Relaxed structures from a DFT study of these cases:
- (cyclopentadienyl)trimethoxohafnium adsorbed on a full inhibitor layer of bis(dimethylamino)dimethylsilane (bound by SiMe2(NMe2)2 + H* → SiC4H12N* + C2H7N; 2.1 per nm²) on amorphous SiO2 with 4.1 OH per nm²
- the reaction O-H* + HfCp(OMe)3 → O-Hf(C5H5)(OMe)2* + MeOH (HfCp(OMe)3 = (cyclopentadienyl)trimethoxohafnium) at a full inhibitor layer of bis(dimethylamino)dimethylsilane (bound by SiMe2(NMe2)2 + H* → SiC4H12N* + C2H7N; 2.1 per nm²) on amorphous SiO2 with 4.1 OH per nm²
- the reaction O-[C4H12NSi]* + HfCp(OMe)3 → O-Hf(C5H5)(OMe)2* + [C4H12NSi]OMe (HfCp(OMe)3 = (cyclopentadienyl)trimethoxohafnium) at a full inhibitor layer of bis(dimethylamino)dimethylsilane (bound by SiMe2(NMe2)2 + H* → SiC4H12N* + C2H7N; 2.1 per nm²) on amorphous SiO2 with 4.1 OH per nm²
- (cyclopentadienyl)trimethoxohafnium adsorbed on a full inhibitor layer of bis(dimethylamino)dimethylsilane (bound by SiMe2(NMe2)2 + H* → SiC4H12N* + C2H7N; 2.1 per nm²), less one molecule per cell, on amorphous SiO2 with 4.1 OH per nm²
- the reaction O-H* + HfCp(OMe)3 → O-Hf(C5H5)(OMe)2* + MeOH (HfCp(OMe)3 = (cyclopentadienyl)trimethoxohafnium) at a full inhibitor layer of bis(dimethylamino)dimethylsilane (bound by SiMe2(NMe2)2 + H* → SiC4H12N* + C2H7N; 2.1 per nm²), less one molecule per cell, on amorphous SiO2 with 4.1 OH per nm²
- the reaction O-[C4H12NSi]* + HfCp(OMe)3 → O-Hf(C5H5)(OMe)2* + [C4H12NSi]OMe (HfCp(OMe)3 = (cyclopentadienyl)trimethoxohafnium) at a full inhibitor layer of bis(dimethylamino)dimethylsilane (bound by SiMe2(NMe2)2 + H* → SiC4H12N* + C2H7N; 2.1 per nm²), less one molecule per cell, on amorphous SiO2 with 4.1 OH per nm²

They can include metastable forms and reference structures, such as a clean host or a free molecule. Learned potentials proposed many of the starting structures, and made any amorphous part.

A slab (C16H48HfN2O63Si31), relaxed in r2SCAN+rVV10 with the first 34 atoms held:
161
Lattice="12.0481 0 0 -0.1842 12.0409 0 0 0 30" pbc="T T F"
H 6.495 8.504 6
H 1.397 2.37 6.221
H 5.891 4.253 6.189
H 11.44 11.547 6.236
O 0.269 11.591 6.618
O 0.771 2.226 6.933
O 8.161 3.645 7.092
H 10.633 4.226 7.212
Si 6.606 3.958 7.436
Si 6.571 8.685 7.449
Si 0.771 0.764 7.654
O 7.192 10.182 7.744
H 2.94 4.14 7.884
Si 9.444 3.98 8.027
O 5.941 2.668 8.148
O 7.549 7.546 8.092
O 5.076 8.57 8.086
O 2.237 0.405 8.21
O 6.488 5.182 8.481
O 9.145 0.083 8.704
O 11.695 0.874 8.784
O 9.067 5.368 8.81
O 3.884 10.753 8.875
O 9.703 2.679 8.951
Si 7.654 6.183 8.968
Si 7.948 10.878 9.001
Si 3.326 0.06 9.346
Si 10.2 1.178 9.301
Si 4.285 9.267 9.312
O 8.806 9.659 9.647
O 2.968 8.441 9.835
O 6.863 11.426 10.101
O 5.329 9.28 10.562
O 2.308 11.819 10.685
Si 3.014 4.295 9.331
O 2.99 5.887 9.49
O 4.473 1.164 9.662
Si 5.364 2.516 9.661
O 4.387 3.749 9.99
O 1.806 3.569 10.135
O 7.332 6.446 10.531
Si 2.84 7.03 10.591
O 6.565 2.632 10.76
O 10.347 1.077 10.899
Si 9.192 9.485 11.222
O 1.397 6.82 11.309
O 10.661 10.039 11.515
O 11.748 3.26 11.553
O 4.129 7.038 11.59
Si 1.319 3.31 11.66
O 9.016 7.973 11.739
Si 7.082 11.495 11.706
O 9.074 3.157 11.835
Si 10.495 2.317 11.927
Si 4.971 8.404 11.92
O 7.96 0.861 12.028
Si 7.603 2.427 11.984
Si 7.674 7.088 11.971
Si 2.011 0.285 12.143
O 8.144 10.35 12.107
O 1.976 1.921 12.213
O 0.328 11.81 12.373
O 6.415 7.978 12.502
O 1.73 4.588 12.604
O 5.837 11.354 12.723
Si 1.185 6.123 12.768
Si 11.407 10.616 12.833
O 3.994 9.262 12.872
O 7.971 5.991 13.099
O 2.761 11.624 13.268
O 10.773 1.797 13.409
O 11.742 6.082 13.417
O 0.223 9.352 13.358
O 7.05 2.807 13.451
H 9.327 3.879 13.549
O 1.949 7.188 13.749
O 10.344 11.253 13.897
Si 3.379 10.287 13.965
H 7.899 10.282 14.147
Si 1.142 8.482 14.375
Si 5.956 11.339 14.387
Si 10.278 0.72 14.526
O 9.343 4.22 14.454
Si 8.602 5.661 14.556
H 0.813 2.826 14.663
O 8.723 1.097 14.773
Si 7.338 1.943 14.833
O 7.215 10.423 14.812
O 6.186 0.812 14.915
O 2.277 9.515 14.883
O 4.567 10.735 14.95
Si 11.325 6.463 14.974
O 9.734 6.762 14.971
H 2.308 3.674 15.106
H 4.905 7.057 15.096
H 6.244 8.206 15.054
O 0.099 7.813 15.424
C 1.454 3.117 15.497
O 7.482 5.553 15.704
C 5.596 7.635 15.718
O 11.141 0.816 15.865
H 1.832 2.2 15.954
H 7.307 3.828 16.023
O 11.69 5.29 15.994
O 7.163 2.87 16.128
H 5.029 8.347 16.318
H 4.146 1.165 16.391
H 11.159 1.69 16.366
Si 0.482 4.089 16.731
H 7.738 9.059 16.725
Si 6.568 6.484 16.782
H 1.918 11.495 16.794
H 4.858 4.727 16.965
H 2.948 7.674 16.987
H 9.641 4.18 17.053
H 8.189 11.482 17.051
C 3.71 0.9 17.343
H 9.29 8.382 17.267
N 11.344 3.011 17.449
C 8.241 8.553 17.547
H 7.48 0.88 17.582
H 2.276 5.545 17.561
O 6.229 11.152 17.569
C 2.464 12.031 17.557
C 5.516 5.237 17.673
H 1.828 8.849 17.699
C 10.028 3.522 17.827
C 7.435 11.849 17.753
H 9.327 2.69 17.941
N 7.567 7.312 17.89
C 2.779 8.326 17.853
C 1.578 4.845 18.025
O 3.839 9.219 17.996
H 0.841 1.802 18.234
H 6.102 4.463 18.171
H 4.892 5.731 18.421
H 8.228 9.232 18.407
C 11.9 2.168 18.513
H 2.173 4.082 18.533
Hf 4.539 10.943 18.495
C 4.159 1.353 18.609
H 11.259 1.295 18.667
H 2.687 7.693 18.743
H 4.975 2.041 18.776
H 10.062 4.073 18.778
H 1.006 5.392 18.778
H 7.814 11.712 18.774
H 9.237 6.439 18.856
C 8.175 6.667 19.034
C 2.256 11.922 18.956
H 7.666 5.735 19.28
H 1.524 11.291 19.44
H 11.984 2.71 19.464
C 3.369 0.727 19.604
H 8.125 7.321 19.913
H 5.689 8.616 20.34
O 5.177 10.633 20.312
H 7.025 9.751 20.603
H 3.494 0.83 20.671
C 5.961 9.574 20.803
H 5.831 9.485 21.886

A slab (C16H48HfN2O63Si31), relaxed in r2SCAN+rVV10 with the first 34 atoms held:
161
Lattice="12.0481 0 0 -0.1842 12.0409 0 0 0 30" pbc="T T F"
H 6.495 8.504 6
H 1.397 2.37 6.221
H 5.891 4.253 6.189
H 11.44 11.547 6.236
O 0.269 11.591 6.618
O 0.771 2.226 6.933
O 8.161 3.645 7.092
H 10.633 4.226 7.212
Si 6.606 3.958 7.436
Si 6.571 8.685 7.449
Si 0.771 0.764 7.654
O 7.192 10.182 7.744
H 2.94 4.14 7.884
Si 9.444 3.98 8.027
O 5.941 2.668 8.148
O 7.549 7.546 8.092
O 5.076 8.57 8.086
O 2.237 0.405 8.21
O 6.488 5.182 8.481
O 9.145 0.083 8.704
O 11.695 0.874 8.784
O 9.067 5.368 8.81
O 3.884 10.753 8.875
O 9.703 2.679 8.951
Si 7.654 6.183 8.968
Si 7.948 10.878 9.001
Si 3.326 0.06 9.346
Si 10.2 1.178 9.301
Si 4.285 9.267 9.312
O 8.806 9.659 9.647
O 2.968 8.441 9.835
O 6.863 11.426 10.101
O 5.329 9.28 10.562
O 2.308 11.819 10.685
Si 3.022 4.295 9.331
O 3.013 5.889 9.475
O 4.473 1.163 9.661
Si 5.367 2.512 9.663
O 4.392 3.747 9.991
O 1.815 3.58 10.146
O 7.317 6.454 10.523
Si 2.849 7.025 10.581
O 6.563 2.62 10.767
O 10.344 1.08 10.899
Si 9.191 9.482 11.222
O 1.405 6.798 11.288
O 11.742 3.263 11.536
O 10.66 10.031 11.524
O 4.132 7.037 11.589
Si 1.313 3.308 11.664
O 9.014 7.967 11.731
Si 7.087 11.49 11.708
O 9.065 3.158 11.842
Si 10.491 2.324 11.923
Si 4.97 8.404 11.92
O 7.971 0.853 12.032
Si 7.601 2.416 11.993
Si 7.667 7.091 11.961
Si 2.005 0.28 12.142
O 8.143 10.342 12.107
O 1.964 1.916 12.22
O 0.321 11.805 12.366
O 6.413 7.98 12.506
O 1.713 4.577 12.626
O 5.846 11.356 12.733
Si 1.178 6.119 12.751
Si 11.403 10.614 12.84
O 3.992 9.263 12.869
O 7.963 5.977 13.07
O 2.748 11.612 13.269
O 10.778 1.812 13.406
O 11.724 6.106 13.369
O 0.219 9.353 13.375
O 7.044 2.778 13.464
H 9.302 3.878 13.575
O 1.944 7.182 13.731
O 10.345 11.262 13.902
Si 3.373 10.28 13.968
H 7.91 10.254 14.236
Si 1.14 8.468 14.375
Si 5.956 11.315 14.395
Si 10.304 0.735 14.53
O 9.288 4.227 14.477
Si 8.58 5.685 14.539
O 8.748 1.099 14.801
O 7.164 10.341 14.84
Si 7.352 1.93 14.852
Si 11.308 6.456 14.931
O 9.724 6.783 14.928
O 2.281 9.493 14.891
O 6.221 0.778 14.953
H 4.691 6.705 15.003
H 5.762 8.111 15.011
O 4.557 10.733 14.952
H 1.335 2.747 15.105
H 2.418 4.127 15.319
O 0.107 7.779 15.421
C 5.234 7.399 15.649
O 7.455 5.645 15.679
O 11.201 0.837 15.844
C 1.795 3.403 15.849
O 11.641 5.23 15.897
H 7.283 3.829 16.034
O 7.163 2.87 16.139
H 4.52 7.971 16.245
H 11.261 1.714 16.339
H 2.453 2.791 16.469
H 4.459 1.059 16.651
H 4.015 5.222 16.719
Si 6.498 6.572 16.717
H 7.975 8.509 16.842
H 2.399 11.18 16.832
Si 0.481 4.237 16.85
H 9.649 4.019 17.044
H 4.888 3.714 17.057
H 8.295 11.168 17.052
N 11.44 2.994 17.443
C 3.917 0.78 17.543
C 4.615 4.698 17.463
H 7.88 0.715 17.568
C 7.623 7.77 17.567
C 2.756 11.802 17.639
H 2.556 8.324 17.742
C 10.087 3.401 17.826
N 5.774 5.49 17.828
C 7.714 11.689 17.818
H 9.455 2.516 17.944
H 1.762 6.069 17.884
O 6.417 11.169 17.872
H 8.501 7.29 18.005
H 1.015 1.865 18.199
H 3.981 4.53 18.342
C 1.12 5.269 18.256
H 7.086 8.313 18.348
C 0 2.15 18.481
H 3.72 7.191 18.472
H 11.469 1.228 18.592
C 3.252 8.176 18.58
O 4.235 9.164 18.594
H 6.898 3.893 18.667
C 4.118 1.315 18.84
H 10.073 3.957 18.775
H 0.287 5.735 18.79
H 8.221 11.57 18.784
C 6.526 4.898 18.918
Hf 4.785 10.994 18.884
H 1.698 4.683 18.974
C 2.345 11.714 18.994
H 4.82 2.094 19.102
H 7.381 5.523 19.18
H 1.62 11.017 19.389
H 0.035 2.655 19.456
H 2.668 8.173 19.508
C 3.253 0.633 19.733
H 5.894 4.808 19.811
O 5.419 11.016 20.702
H 3.184 0.797 20.798
C 5.467 11.365 22.047
H 5.105 0.256 22.24
H 6.504 11.508 22.368
H 5.026 10.577 22.668

A slab (C8H34N2O60Si31), relaxed in r2SCAN+rVV10 with the first 34 atoms held:
135
Lattice="12.0481 0 0 -0.1842 12.0409 0 0 0 27.5" pbc="T T F"
H 6.495 8.504 6
H 1.397 2.37 6.221
H 5.891 4.253 6.189
H 11.44 11.547 6.235
O 0.269 11.591 6.618
O 0.771 2.226 6.933
O 8.161 3.645 7.092
H 10.633 4.226 7.212
Si 6.606 3.958 7.436
Si 6.571 8.685 7.449
Si 0.771 0.764 7.654
O 7.192 10.182 7.743
H 2.94 4.14 7.884
Si 9.444 3.98 8.027
O 5.941 2.668 8.148
O 7.549 7.546 8.092
O 5.076 8.57 8.086
O 2.237 0.405 8.21
O 6.488 5.182 8.481
O 9.145 0.083 8.704
O 11.695 0.874 8.784
O 9.067 5.368 8.81
O 3.884 10.753 8.875
O 9.703 2.679 8.951
Si 7.654 6.183 8.968
Si 7.948 10.878 9
Si 3.326 0.06 9.347
Si 10.2 1.178 9.301
Si 4.285 9.267 9.312
O 8.806 9.659 9.647
O 2.968 8.441 9.835
O 6.863 11.426 10.101
O 5.329 9.28 10.562
O 2.308 11.819 10.685
Si 3.023 4.295 9.33
O 3.017 5.889 9.471
O 4.473 1.163 9.661
Si 5.367 2.512 9.663
O 4.392 3.746 9.992
O 1.814 3.583 10.145
O 7.315 6.456 10.523
Si 2.85 7.024 10.577
O 6.557 2.618 10.775
O 10.341 1.078 10.899
Si 9.188 9.484 11.222
O 1.402 6.797 11.277
O 11.738 3.261 11.529
O 10.657 10.036 11.523
O 4.129 7.036 11.588
Si 1.308 3.308 11.661
O 9.01 7.969 11.732
Si 7.088 11.489 11.708
O 9.06 3.161 11.835
Si 10.484 2.326 11.917
Si 4.968 8.403 11.92
O 7.971 0.852 12.036
Si 7.599 2.415 11.998
Si 7.665 7.091 11.962
Si 2.003 0.281 12.141
O 8.141 10.343 12.109
O 1.962 1.919 12.219
O 0.317 11.812 12.363
O 6.406 7.97 12.515
O 1.699 4.578 12.625
Si 1.167 6.123 12.739
O 5.843 11.358 12.729
Si 11.403 10.618 12.837
O 3.99 9.262 12.87
O 7.973 5.973 13.064
O 11.707 6.121 13.345
O 2.745 11.611 13.267
O 10.764 1.819 13.403
O 0.221 9.357 13.366
O 7.059 2.774 13.477
H 9.302 3.865 13.579
O 1.934 7.179 13.725
O 10.349 11.264 13.906
Si 3.367 10.28 13.969
Si 1.137 8.471 14.368
H 7.959 10.337 14.371
Si 5.947 11.321 14.388
Si 10.312 0.739 14.531
O 9.296 4.221 14.477
Si 8.581 5.676 14.534
O 8.754 1.079 14.824
Si 7.36 1.922 14.865
Si 11.312 6.457 14.915
O 9.724 6.765 14.945
O 2.279 9.488 14.887
O 7.136 10.34 14.872
O 4.558 10.726 14.948
O 6.221 0.778 14.955
H 1.494 2.828 15.07
H 5.442 7.956 15.143
H 4.573 6.424 15.214
H 2.534 4.23 15.332
O 0.096 7.784 15.409
O 7.439 5.636 15.659
O 11.235 0.852 15.828
C 1.918 3.481 15.836
C 5.072 7.183 15.821
O 11.69 5.224 15.857
H 7.291 3.819 16.042
O 7.192 2.86 16.155
H 11.33 1.733 16.302
H 2.586 2.879 16.456
H 4.331 7.65 16.473
H 7.867 8.546 16.651
Si 0.569 4.282 16.821
Si 6.518 6.508 16.764
H 9.751 4.021 17.033
H 4.126 5.04 17.161
N 11.557 3.019 17.423
C 7.62 7.834 17.442
H 5.048 3.587 17.586
C 10.197 3.401 17.808
H 1.824 6.161 17.816
H 8.56 7.441 17.834
H 9.578 2.505 17.912
C 4.817 4.617 17.889
N 6.012 5.432 17.991
H 1.133 1.887 18.16
C 1.201 5.351 18.204
H 7.12 8.387 18.24
C 0.12 2.17 18.452
H 11.589 1.25 18.562
H 7.264 3.897 18.746
H 0.369 5.81 18.744
H 10.173 3.944 18.763
H 4.302 4.579 18.857
H 1.801 4.788 18.921
C 6.941 4.921 18.981
H 7.828 5.553 19.041
H 0.163 2.671 19.429
H 6.475 4.904 19.974

A slab (C16H48HfN2O63Si31), relaxed in r2SCAN+rVV10 with the first 34 atoms held:
161
Lattice="12.0481 0 0 -0.1842 12.0409 0 0 0 30" pbc="T T F"
H 6.495 8.504 6
H 1.397 2.37 6.221
H 5.891 4.253 6.189
H 11.44 11.547 6.235
O 0.269 11.591 6.618
O 0.771 2.226 6.933
O 8.161 3.645 7.092
H 10.633 4.226 7.212
Si 6.606 3.958 7.436
Si 6.571 8.685 7.449
Si 0.771 0.764 7.654
O 7.192 10.182 7.744
H 2.94 4.14 7.884
Si 9.444 3.98 8.027
O 5.941 2.668 8.148
O 7.549 7.546 8.092
O 5.076 8.57 8.086
O 2.237 0.405 8.21
O 6.488 5.182 8.481
O 9.145 0.083 8.704
O 11.695 0.874 8.784
O 9.067 5.368 8.81
O 3.884 10.753 8.875
O 9.703 2.679 8.951
Si 7.654 6.183 8.968
Si 7.948 10.878 9.001
Si 3.326 0.06 9.346
Si 10.2 1.178 9.301
Si 4.285 9.267 9.312
O 8.806 9.659 9.647
O 2.968 8.441 9.835
O 6.863 11.426 10.101
O 5.329 9.28 10.562
O 2.308 11.819 10.685
Si 3.019 4.3 9.334
O 3.014 5.895 9.473
O 4.471 1.165 9.663
Si 5.368 2.514 9.666
O 4.389 3.748 9.99
O 1.812 3.606 10.167
O 7.315 6.461 10.522
Si 2.847 7.026 10.583
O 6.552 2.63 10.787
O 10.337 1.069 10.899
Si 9.194 9.48 11.216
O 1.407 6.801 11.295
O 10.679 10.022 11.458
O 11.743 3.233 11.551
O 4.13 7.039 11.59
Si 1.307 3.32 11.682
O 9.017 7.966 11.736
Si 7.1 11.481 11.712
O 9.072 3.158 11.83
Si 10.482 2.305 11.932
Si 4.972 8.405 11.919
O 7.966 0.854 12.031
Si 7.612 2.419 11.998
Si 7.673 7.089 11.963
Si 2.003 0.304 12.129
O 8.158 10.344 12.096
O 1.996 1.94 12.232
O 0.301 11.873 12.317
O 6.405 7.96 12.52
O 1.662 4.59 12.661
O 5.857 11.348 12.742
Si 1.137 6.138 12.757
Si 11.421 10.635 12.756
O 3.983 9.264 12.864
O 7.971 5.95 13.051
O 0.327 9.418 13.239
O 11.661 6.182 13.323
O 2.725 11.625 13.269
O 10.732 1.804 13.427
O 7.103 2.773 13.492
H 4.995 5.597 13.593
H 9.383 3.845 13.663
O 1.902 7.186 13.758
O 10.354 11.233 13.825
Si 3.361 10.288 13.953
Si 1.123 8.522 14.325
H 4.983 4.035 14.402
Si 5.943 11.345 14.4
Si 10.315 0.675 14.528
O 9.303 4.227 14.545
C 4.761 5.096 14.535
Si 8.546 5.665 14.541
H 3.686 5.207 14.696
O 8.735 0.968 14.808
O 6.188 0.815 14.949
Si 7.393 1.896 14.865
Si 11.272 6.55 14.891
O 2.278 9.505 14.891
O 7.119 10.391 14.945
O 4.546 10.741 14.933
O 9.671 6.77 14.953
H 8.014 10.739 15.01
H 5.9 8.187 15.175
O -0.017 7.948 15.324
O 7.373 5.624 15.635
H 3.325 1.038 15.743
O 11.221 0.795 15.818
H 1.044 1.007 15.837
O 11.823 5.387 15.841
Si 5.73 5.85 15.926
H 7.498 3.742 16.127
C 5.491 7.68 16.051
H 4.428 7.925 16.126
H 9.012 8.873 16.147
O 7.269 2.804 16.18
O 1.483 0.364 16.419
H 4.139 3.566 16.557
C 2.86 0.693 16.667
H 2.621 6.037 16.74
H 1.553 3.204 16.765
O 9.973 10.555 16.831
H 5.993 8.112 16.92
H 3.181 11.828 16.991
C 9.218 9.4 17.082
H 11.951 2.841 17.296
H 9.706 4.877 17.334
H 2.938 1.463 17.435
H 9.668 2.356 17.398
N 5.35 5.058 17.391
Si 0.391 5.255 17.373
C 0.786 3.446 17.507
C 4.601 3.827 17.509
H 1.737 7.346 17.534
H 8.261 9.669 17.542
H 2.037 9.958 17.523
Hf 11.422 11.673 17.505
C 1.935 6.273 17.557
H 9.74 8.704 17.749
H 8.722 0.915 17.776
H 5.241 2.988 17.81
H 11.85 8.556 17.921
C 9.464 1.614 18.178
H 3.8 3.934 18.253
C 9.862 5.337 18.311
C 1.276 10.181 18.257
N 11.218 5.842 18.429
H 9.134 6.151 18.419
H 1.163 3.168 18.494
H 2.469 6.051 18.485
H 6.524 6.388 18.517
C 0.102 9.436 18.472
O 10.641 0.946 18.572
C 5.977 5.452 18.636
H 9.025 2.124 19.042
H 6.688 4.691 18.988
H 9.637 4.58 19.076
C 1.264 11.282 19.159
H 2.028 12.038 19.257
H 5.229 5.598 19.426
C 11.409 10.07 19.5
C 11.509 6.335 19.762
H 0.46 6.766 19.807
H 10.441 9.764 19.868
C 0.092 11.192 19.936
H 10.801 7.125 20.037
H 11.433 5.544 20.524
H 11.814 11.91 20.671

A slab (C15H44HfN2O62Si31), relaxed in r2SCAN+rVV10 with the first 34 atoms held:
155
Lattice="12.0481 0 0 -0.1842 12.0409 0 0 0 30" pbc="T T F"
H 6.495 8.504 6
H 1.397 2.37 6.221
H 5.891 4.253 6.189
H 11.44 11.547 6.235
O 0.269 11.591 6.618
O 0.771 2.226 6.933
O 8.161 3.645 7.092
H 10.633 4.226 7.212
Si 6.606 3.958 7.436
Si 6.571 8.685 7.449
Si 0.771 0.764 7.654
O 7.192 10.182 7.744
H 2.94 4.14 7.884
Si 9.444 3.98 8.027
O 5.941 2.668 8.148
O 7.549 7.546 8.092
O 5.076 8.57 8.086
O 2.237 0.405 8.21
O 6.488 5.182 8.481
O 9.145 0.083 8.704
O 11.695 0.874 8.784
O 9.067 5.368 8.81
O 3.884 10.753 8.875
O 9.703 2.679 8.951
Si 7.654 6.183 8.968
Si 7.948 10.878 9.001
Si 3.326 0.06 9.346
Si 10.2 1.178 9.301
Si 4.285 9.267 9.312
O 8.806 9.659 9.647
O 2.968 8.441 9.835
O 6.863 11.426 10.101
O 5.329 9.28 10.562
O 2.308 11.819 10.685
Si 3.018 4.301 9.334
O 3.015 5.895 9.478
O 4.473 1.165 9.664
Si 5.368 2.515 9.666
O 4.387 3.746 9.991
O 1.806 3.61 10.164
O 7.311 6.462 10.52
Si 2.849 7.028 10.586
O 6.555 2.639 10.785
O 10.337 1.071 10.901
Si 9.202 9.475 11.211
O 1.41 6.805 11.301
O 10.693 10.007 11.436
O 11.742 3.237 11.556
O 4.131 7.044 11.593
Si 1.308 3.319 11.68
O 9.022 7.961 11.729
Si 7.104 11.47 11.718
Si 10.491 2.299 11.94
O 9.075 3.147 11.858
Si 4.973 8.41 11.922
O 7.957 0.853 12.025
Si 7.605 2.415 12
Si 7.673 7.094 11.958
Si 2.004 0.305 12.128
O 8.174 10.344 12.09
O 1.995 1.939 12.221
O 0.304 11.863 12.299
O 6.409 7.967 12.518
O 1.665 4.587 12.659
Si 11.438 10.616 12.731
Si 1.141 6.133 12.759
O 5.876 11.323 12.767
O 3.988 9.265 12.874
O 7.97 5.956 13.046
O 0.338 9.396 13.217
O 11.664 6.176 13.327
O 2.722 11.621 13.264
O 10.769 1.781 13.431
O 7.086 2.774 13.492
H 5.023 5.551 13.496
H 9.342 3.848 13.628
O 1.906 7.175 13.768
O 10.373 11.205 13.806
Si 3.364 10.298 13.958
H 4.987 3.992 14.311
Si 1.128 8.516 14.317
C 4.771 5.054 14.436
Si 5.952 11.342 14.427
Si 10.292 0.641 14.483
O 9.313 4.231 14.515
Si 8.545 5.662 14.531
H 3.695 5.172 14.582
O 8.726 0.973 14.762
Si 7.39 1.896 14.861
Si 11.273 6.545 14.89
O 2.272 9.508 14.886
O 7.155 10.403 14.923
O 4.537 10.759 14.944
O 6.193 0.814 14.976
O 9.67 6.76 14.966
H 5.908 8.173 15.143
O -0.02 7.95 15.318
O 7.357 5.611 15.615
H 7.825 10.697 15.56
O 11.836 5.386 15.848
Si 5.697 5.818 15.846
O 11.085 0.673 15.868
H 4.356 7.868 15.938
C 5.426 7.644 15.967
H 7.503 3.752 16.103
O 7.327 2.804 16.183
H 8.448 8.662 16.22
H 4.134 3.484 16.44
H 1.302 10.88 16.761
H 5.824 8.075 16.889
O 9.168 10.432 16.989
H 1.281 3.094 17.142
H 2.559 5.984 17.065
C 8.816 9.073 17.159
H 9.62 4.733 17.294
N 5.261 5.033 17.303
C 4.542 3.78 17.406
Si 0.228 5.315 17.441
H 9.679 8.478 17.473
H 11.627 2.945 17.572
H 1.619 7.373 17.62
Hf 10.416 11.811 17.568
H 11.777 8.943 17.72
C 0.731 10.925 17.676
H 5.192 2.967 17.754
C 0.493 3.508 17.777
C 1.772 6.3 17.756
H 8.029 8.986 17.916
H 3.706 3.877 18.112
H 8.865 6.121 18.085
C 9.653 5.365 18.185
C -0.094 9.901 18.188
N 10.959 5.986 18.327
H 1.338 0.938 18.426
O 9.473 1.02 18.455
H 6.343 6.406 18.472
C 5.807 5.46 18.573
C 0.652 12.033 18.555
H 8.119 2.53 18.689
H 0.772 3.343 18.822
H 2.157 6.14 18.766
H 6.512 4.719 18.981
H 9.406 4.732 19.05
C 8.635 1.768 19.28
H 5.011 5.603 19.317
C 11.365 10.372 19.39
C 11.098 6.688 19.584
H 0.009 7.204 19.639
C 11.834 11.687 19.62
H 7.881 1.124 19.746
H 10.306 7.442 19.684
H 10.667 9.83 20.011
H 9.21 2.259 20.073
H 11.739 0.285 20.444
H 11.015 6.017 20.453

A slab (C8H34N2O60Si31), relaxed in r2SCAN+rVV10 with the first 34 atoms held:
135
Lattice="12.0481 0 0 -0.1842 12.0409 0 0 0 27.5" pbc="T T F"
H 6.495 8.504 6
H 1.397 2.37 6.221
H 5.891 4.253 6.189
H 11.44 11.547 6.235
O 0.269 11.591 6.618
O 0.771 2.226 6.933
O 8.161 3.645 7.092
H 10.633 4.226 7.212
Si 6.606 3.958 7.436
Si 6.571 8.685 7.449
Si 0.771 0.764 7.654
O 7.192 10.182 7.743
H 2.94 4.14 7.884
Si 9.444 3.98 8.027
O 5.941 2.668 8.148
O 7.549 7.546 8.092
O 5.076 8.57 8.086
O 2.237 0.405 8.21
O 6.488 5.182 8.481
O 9.145 0.083 8.704
O 11.695 0.874 8.784
O 9.067 5.368 8.81
O 3.884 10.753 8.875
O 9.703 2.679 8.951
Si 7.654 6.183 8.968
Si 7.948 10.878 9
Si 3.326 0.06 9.347
Si 10.2 1.178 9.301
Si 4.285 9.267 9.312
O 8.806 9.659 9.647
O 2.968 8.441 9.835
O 6.863 11.426 10.101
O 5.329 9.28 10.562
O 2.308 11.819 10.685
Si 3.018 4.295 9.33
O 3.01 5.889 9.471
O 4.473 1.164 9.662
Si 5.365 2.515 9.663
O 4.388 3.748 9.991
O 1.811 3.581 10.144
O 7.318 6.455 10.525
Si 2.847 7.024 10.578
O 6.557 2.634 10.772
O 10.342 1.075 10.899
Si 9.186 9.486 11.224
O 1.401 6.801 11.282
O 11.742 3.254 11.54
O 10.658 10.032 11.522
O 4.13 7.036 11.585
Si 1.312 3.306 11.663
O 9.008 7.972 11.736
Si 7.086 11.493 11.707
O 9.068 3.159 11.838
Si 10.489 2.317 11.924
Si 4.967 8.404 11.92
O 7.964 0.86 12.022
Si 7.601 2.423 11.992
Si 7.667 7.09 11.965
Si 2.004 0.28 12.141
O 8.143 10.351 12.109
O 1.97 1.917 12.217
O 0.316 11.814 12.357
O 6.403 7.964 12.518
O 1.702 4.579 12.623
Si 1.164 6.121 12.742
O 5.839 11.365 12.725
Si 11.413 10.611 12.831
O 3.992 9.257 12.877
O 7.968 5.972 13.07
O 11.703 6.119 13.345
O 2.738 11.604 13.268
O 10.769 1.802 13.409
O 0.24 9.354 13.351
O 7.064 2.786 13.472
H 9.306 3.863 13.571
O 1.933 7.172 13.732
H 5.025 5.622 13.778
O 10.369 11.247 13.915
Si 3.365 10.276 13.973
Si 1.136 8.466 14.37
H 7.983 10.419 14.423
Si 5.936 11.343 14.386
Si 10.298 0.718 14.526
O 9.311 4.215 14.471
Si 8.573 5.661 14.542
H 4.815 4.114 14.664
C 4.742 5.2 14.746
O 8.725 1.025 14.757
Si 7.364 1.909 14.846
O 6.184 0.809 14.939
H 0.982 2.636 14.878
H 3.698 5.473 14.916
Si 11.308 6.449 14.918
O 2.282 9.479 14.893
O 7.139 10.391 14.883
O 4.553 10.736 14.946
O 9.717 6.742 14.967
H 2.363 3.704 15.147
H 6.002 8.222 15.282
O 0.083 7.787 15.402
C 1.595 3.112 15.647
O 7.431 5.6 15.666
O 11.156 0.856 15.864
O 11.713 5.222 15.855
H 7.486 3.755 16.101
Si 5.825 5.902 16.077
H 2.098 2.315 16.199
O 7.267 2.815 16.162
C 5.661 7.738 16.198
H 11.168 1.731 16.355
H 4.618 8.02 16.361
Si 0.518 4.144 16.743
H 4.16 3.693 16.918
H 6.251 8.165 17.012
H 9.709 4.265 17.102
N 11.39 3.058 17.466
N 5.541 5.132 17.575
H 2.246 5.704 17.583
C 4.806 3.898 17.771
H 5.476 3.039 17.899
C 10.095 3.605 17.875
H 9.376 2.793 18.014
C 1.446 5.108 18.032
H 0.859 1.791 18.213
C 11.939 2.193 18.517
H 0.771 5.795 18.548
H 6.939 6.379 18.533
H 11.27 1.345 18.684
H 4.174 3.977 18.663
C 6.384 5.456 18.71
H 10.164 4.167 18.817
H 1.905 4.459 18.779
H 7.115 4.658 18.909
H 0.014 2.728 19.467
H 5.784 5.592 19.618
